Relaxed structures: P63/mmc Ta2GaC(0001) on P63/mmc CaIn2P2(0001)

7 cells of Ta2GaC(0001) on 4 of CaIn2P2(0001), with [41-50] along [11-20]; the film is strained by −1.5% and −1.5% in the plane and +1.4% along its normal. The learned potential PET-MAD placed the film on the substrate, for up to three pairs of terminations. DFT then relaxed up to 6 Å on each side of the interface, with the rest of the substrate held and the rest of the film rigid, and the same atoms of each slab alone.

The interface (14 C, 12 Ca, 14 Ga, 24 In, 24 P and 28 Ta atoms), relaxed in r2SCAN+rVV10:
116
Lattice="8.0712 0 0 -4.0356 6.9899 0 0 0 51.2" pbc="T T F"
In 2.017 1.164 6.796
In 6.053 1.164 6.796
In 0 4.659 6.796
In 4.035 4.659 6.796
P 0.001 2.332 8.053
P 4.036 2.332 8.053
P -2.017 5.827 8.053
P 2.019 5.827 8.053
Ca 0.002 0.003 9.781
Ca 4.037 0.003 9.781
Ca -2.016 3.498 9.781
Ca 2.019 3.498 9.781
P 2.018 1.165 11.598
P 6.053 1.165 11.598
P 0 4.66 11.598
P 4.036 4.66 11.598
In 0 2.33 12.775
In 4.036 2.33 12.775
In -2.018 5.825 12.775
In 2.018 5.825 12.775
In 0 2.33 15.554
In 4.036 2.33 15.554
In -2.018 5.825 15.554
In 2.018 5.825 15.554
P 2.018 1.165 16.731
P 6.053 1.165 16.731
P 0 4.66 16.731
P 4.036 4.66 16.731
Ca 0 0 18.52
Ca 4.036 0 18.52
Ca -2.018 3.495 18.52
Ca 2.018 3.495 18.52
P 0 2.33 20.309
P 4.036 2.33 20.309
P -2.018 5.825 20.309
P 2.018 5.825 20.309
In 2.018 1.165 21.486
In 6.053 1.165 21.486
In 0 4.66 21.486
In 4.036 4.66 21.486
In 2.018 1.165 24.265
In 6.053 1.165 24.265
In 0 4.66 24.265
In 4.036 4.66 24.265
P 0 2.33 25.442
P 4.036 2.33 25.442
P -2.018 5.825 25.442
P 2.018 5.825 25.442
Ca 4.06 0.026 27.226
Ca 2.01 3.46 27.242
Ca 6.013 3.525 27.232
Ca 8.06 0.008 27.256
P -0.01 4.682 28.94
P 2.056 1.074 29.05
P 6.072 1.278 29.037
P 3.914 4.682 29.048
In 0.148 2.402 30.231
In -2.047 5.654 30.246
In 1.852 5.953 30.241
In 4.023 2.364 30.297
Ta -0.002 4.845 32.703
Ta 5.173 3.856 32.849
Ta 4.619 0.829 32.858
Ta -0.585 1.819 32.917
Ta 2.299 2.824 32.888
Ta 2.902 5.844 32.91
Ta -2.314 6.859 32.867
C -1.705 5.18 34.037
C 0.021 0.175 34.127
C 2.909 1.179 34.089
C 5.757 2.189 34.082
C 0.578 3.185 34.059
C 3.469 4.156 34.088
C 1.16 6.149 34.06
Ta -1.127 3.522 35.32
Ta 1.739 4.498 35.33
Ta 4.644 5.497 35.344
Ta -0.546 6.491 35.325
Ta 6.347 0.511 35.359
Ta 1.177 1.511 35.363
Ta 4.058 2.504 35.358
Ga 4.626 0.845 37.522
Ga -0.562 1.844 37.522
Ga 2.32 2.842 37.522
Ga 5.203 3.841 37.522
Ga 0.014 4.839 37.522
Ga 2.897 5.838 37.522
Ga -2.292 6.836 37.522
Ta 6.353 0.512 39.695
Ta 1.165 1.51 39.695
Ta 4.047 2.509 39.695
Ta -1.141 3.508 39.695
Ta 1.741 4.506 39.695
Ta 4.624 5.505 39.695
Ta -0.565 6.503 39.695
C 0.014 0.181 40.975
C 2.897 1.179 40.975
C 5.779 2.178 40.975
C 0.591 3.176 40.975
C 3.473 4.175 40.975
C -1.716 5.173 40.975
C 1.167 6.172 40.975
Ta 4.625 0.847 42.235
Ta -0.564 1.846 42.235
Ta 2.319 2.844 42.235
Ta 5.202 3.843 42.235
Ta 0.013 4.841 42.235
Ta 2.896 5.84 42.235
Ta -2.293 6.838 42.235
Ga 6.362 0.515 44.391
Ga 1.173 1.514 44.391
Ga 4.056 2.512 44.391
Ga -1.133 3.511 44.391
Ga 1.75 4.509 44.391
Ga 4.633 5.508 44.391
Ga -0.556 6.506 44.391

The strained slab of P63/mmc Ta2GaC(0001) alone (14 C, 14 Ga and 28 Ta atoms), relaxed in r2SCAN+rVV10:
56
Lattice="8.0712 0 0 -4.0356 6.9899 0 0 0 25.6" pbc="T T F"
Ta 4.601 0.85 7.071
Ta -0.587 1.848 7.071
Ta 2.295 2.847 7.071
Ta 5.178 3.845 7.071
Ta -0.011 4.844 7.071
Ta 2.872 5.843 7.071
Ta -2.317 6.841 7.071
C -0.002 0.188 8.272
C 2.881 1.187 8.272
C 5.764 2.185 8.272
C 0.575 3.184 8.272
C 3.458 4.182 8.272
C -1.731 5.181 8.272
C 1.151 6.179 8.272
Ta 6.351 0.522 9.535
Ta 1.162 1.52 9.535
Ta 4.045 2.519 9.535
Ta -1.144 3.517 9.535
Ta 1.739 4.516 9.535
Ta 4.622 5.514 9.535
Ta -0.567 6.513 9.535
Ga 4.613 0.855 11.724
Ga -0.576 1.853 11.724
Ga 2.307 2.852 11.724
Ga 5.189 3.85 11.724
Ga 0.001 4.849 11.724
Ga 2.883 5.848 11.724
Ga -2.305 6.846 11.724
Ta 6.34 0.522 13.896
Ta 1.151 1.52 13.896
Ta 4.034 2.519 13.896
Ta -1.155 3.517 13.896
Ta 1.728 4.516 13.896
Ta 4.611 5.514 13.896
Ta -0.578 6.513 13.896
C 0.001 0.19 15.177
C 2.883 1.189 15.177
C 5.766 2.187 15.177
C 0.577 3.186 15.177
C 3.46 4.184 15.177
C -1.729 5.183 15.177
C 1.154 6.182 15.177
Ta 4.612 0.857 16.436
Ta -0.577 1.855 16.436
Ta 2.306 2.854 16.436
Ta 5.188 3.853 16.436
Ta 0 4.851 16.436
Ta 2.882 5.85 16.436
Ta -2.306 6.848 16.436
Ga 6.349 0.525 18.593
Ga 1.16 1.523 18.593
Ga 4.043 2.522 18.593
Ga -1.146 3.521 18.593
Ga 1.737 4.519 18.593
Ga 4.619 5.518 18.593
Ga -0.569 6.516 18.593

The interface (14 C, 12 Ca, 14 Ga, 24 In, 24 P and 28 Ta atoms), relaxed in r2SCAN+rVV10:
116
Lattice="8.0712 0 0 -4.0356 6.9899 0 0 0 51.2" pbc="T T F"
In 2.017 1.164 6.835
In 6.053 1.164 6.835
In 0 4.659 6.835
In 4.035 4.659 6.835
P 0.001 2.332 8.091
P 4.036 2.332 8.091
P -2.017 5.827 8.091
P 2.019 5.827 8.091
Ca 0.002 0.003 9.819
Ca 4.037 0.003 9.819
Ca -2.016 3.498 9.819
Ca 2.019 3.498 9.819
P 2.018 1.165 11.637
P 6.053 1.165 11.637
P 0 4.66 11.637
P 4.036 4.66 11.637
In 0 2.33 12.813
In 4.036 2.33 12.813
In -2.018 5.825 12.813
In 2.018 5.825 12.813
In 0 2.33 15.593
In 4.036 2.33 15.593
In -2.018 5.825 15.593
In 2.018 5.825 15.593
P 2.018 1.165 16.77
P 6.053 1.165 16.77
P 0 4.66 16.77
P 4.036 4.66 16.77
Ca 0 0 18.559
Ca 4.036 0 18.559
Ca -2.018 3.495 18.559
Ca 2.018 3.495 18.559
P 0 2.33 20.348
P 4.036 2.33 20.348
P -2.018 5.825 20.348
P 2.018 5.825 20.348
In 2.018 1.165 21.524
In 6.053 1.165 21.524
In 0 4.66 21.524
In 4.036 4.66 21.524
In 2.018 1.165 24.304
In 6.053 1.165 24.304
In 0 4.66 24.304
In 4.036 4.66 24.304
P 0 2.33 25.481
P 4.036 2.33 25.481
P -2.018 5.825 25.481
P 2.018 5.825 25.481
Ca 4.038 0.036 27.276
Ca -2.017 3.501 27.264
Ca 1.994 3.495 27.281
Ca -4.014 6.981 27.275
P 6.12 1.14 28.999
P 3.974 4.642 29.008
P -0.008 4.741 28.993
P 2.029 1.194 29.249
In 4.18 2.335 30.23
In -0.05 2.446 30.229
In -2.08 5.753 30.208
In 2.014 5.84 30.375
Ga 7.428 0.248 32.776
Ga 4.938 2.35 32.764
Ga -0.199 3.145 32.774
Ga 2.541 4.28 32.787
Ga -2.42 5.281 32.763
Ga 0.484 6.393 32.773
Ga 2.131 1.312 32.92
Ta 5.558 0.643 34.975
Ta 0.359 1.623 35.043
Ta 3.239 2.636 35.033
Ta -1.946 3.625 34.951
Ta 0.911 4.63 34.983
Ta 3.814 5.615 34.986
Ta -1.364 6.628 35.008
C 3.838 0.965 36.247
C 6.713 1.97 36.246
C 4.415 3.963 36.241
C -0.791 4.95 36.247
C 2.098 5.952 36.225
C -3.078 6.944 36.248
C 1.522 2.963 36.25
Ta 7.303 0.288 37.499
Ta 2.115 1.287 37.518
Ta 5.008 2.294 37.495
Ta -0.192 3.296 37.509
Ta 2.689 4.291 37.496
Ta -2.494 5.283 37.497
Ta 0.391 6.289 37.493
Ga 5.565 0.637 39.677
Ga 0.376 1.636 39.677
Ga 3.259 2.634 39.677
Ga -1.93 3.633 39.677
Ga 0.953 4.631 39.677
Ga 3.835 5.63 39.677
Ga -1.353 6.628 39.677
Ta 7.293 0.308 41.83
Ta 2.104 1.306 41.83
Ta 4.987 2.305 41.83
Ta -0.202 3.304 41.83
Ta 2.68 4.302 41.83
Ta -2.508 5.301 41.83
Ta 0.374 6.299 41.83
C 3.836 0.974 43.107
C 6.718 1.972 43.107
C 1.53 2.971 43.107
C 4.412 3.97 43.107
C -0.777 4.968 43.107
C 2.106 5.967 43.107
C -3.083 6.965 43.107
Ta 5.564 0.642 44.392
Ta 0.375 1.641 44.392
Ta 3.258 2.639 44.392
Ta -1.931 3.638 44.392
Ta 0.952 4.636 44.392
Ta 3.834 5.635 44.392
Ta -1.354 6.633 44.392

The strained slab of P63/mmc Ta2GaC(0001) alone (14 C, 14 Ga and 28 Ta atoms), relaxed in r2SCAN+rVV10:
56
Lattice="8.0712 0 0 -4.0356 6.9899 0 0 0 25.6" pbc="T T F"
Ga 7.404 0.295 6.989
Ga 2.216 1.294 6.989
Ga 5.098 2.292 6.989
Ga -0.09 3.291 6.989
Ga 2.792 4.29 6.989
Ga -2.396 5.288 6.989
Ga 0.486 6.287 6.989
Ta 5.59 0.662 9.213
Ta 0.402 1.66 9.213
Ta 3.284 2.659 9.213
Ta -1.904 3.658 9.213
Ta 0.978 4.656 9.213
Ta 3.861 5.655 9.213
Ta -1.328 6.653 9.213
C 3.882 0.984 10.457
C 6.765 1.983 10.457
C 1.576 2.982 10.457
C 4.459 3.98 10.457
C -0.73 4.979 10.457
C 2.153 5.977 10.457
C -3.036 6.976 10.457
Ta 7.357 0.312 11.711
Ta 2.168 1.311 11.711
Ta 5.051 2.309 11.711
Ta -0.138 3.308 11.711
Ta 2.745 4.306 11.711
Ta -2.444 5.305 11.711
Ta 0.439 6.303 11.711
Ga 5.618 0.655 13.878
Ga 0.429 1.654 13.878
Ga 3.312 2.652 13.878
Ga -1.877 3.651 13.878
Ga 1.006 4.649 13.878
Ga 3.889 5.648 13.878
Ga -1.3 6.647 13.878
Ta 7.346 0.326 16.032
Ta 2.157 1.325 16.032
Ta 5.04 2.323 16.032
Ta -0.149 3.322 16.032
Ta 2.734 4.32 16.032
Ta -2.455 5.319 16.032
Ta 0.428 6.317 16.032
C 3.889 0.992 17.308
C 6.771 1.991 17.308
C 1.583 2.989 17.308
C 4.465 3.988 17.308
C -0.723 4.986 17.308
C 2.159 5.985 17.308
C -3.03 6.983 17.308
Ta 5.617 0.66 18.594
Ta 0.428 1.659 18.594
Ta 3.311 2.657 18.594
Ta -1.878 3.656 18.594
Ta 1.005 4.654 18.594
Ta 3.887 5.653 18.594
Ta -1.301 6.652 18.594
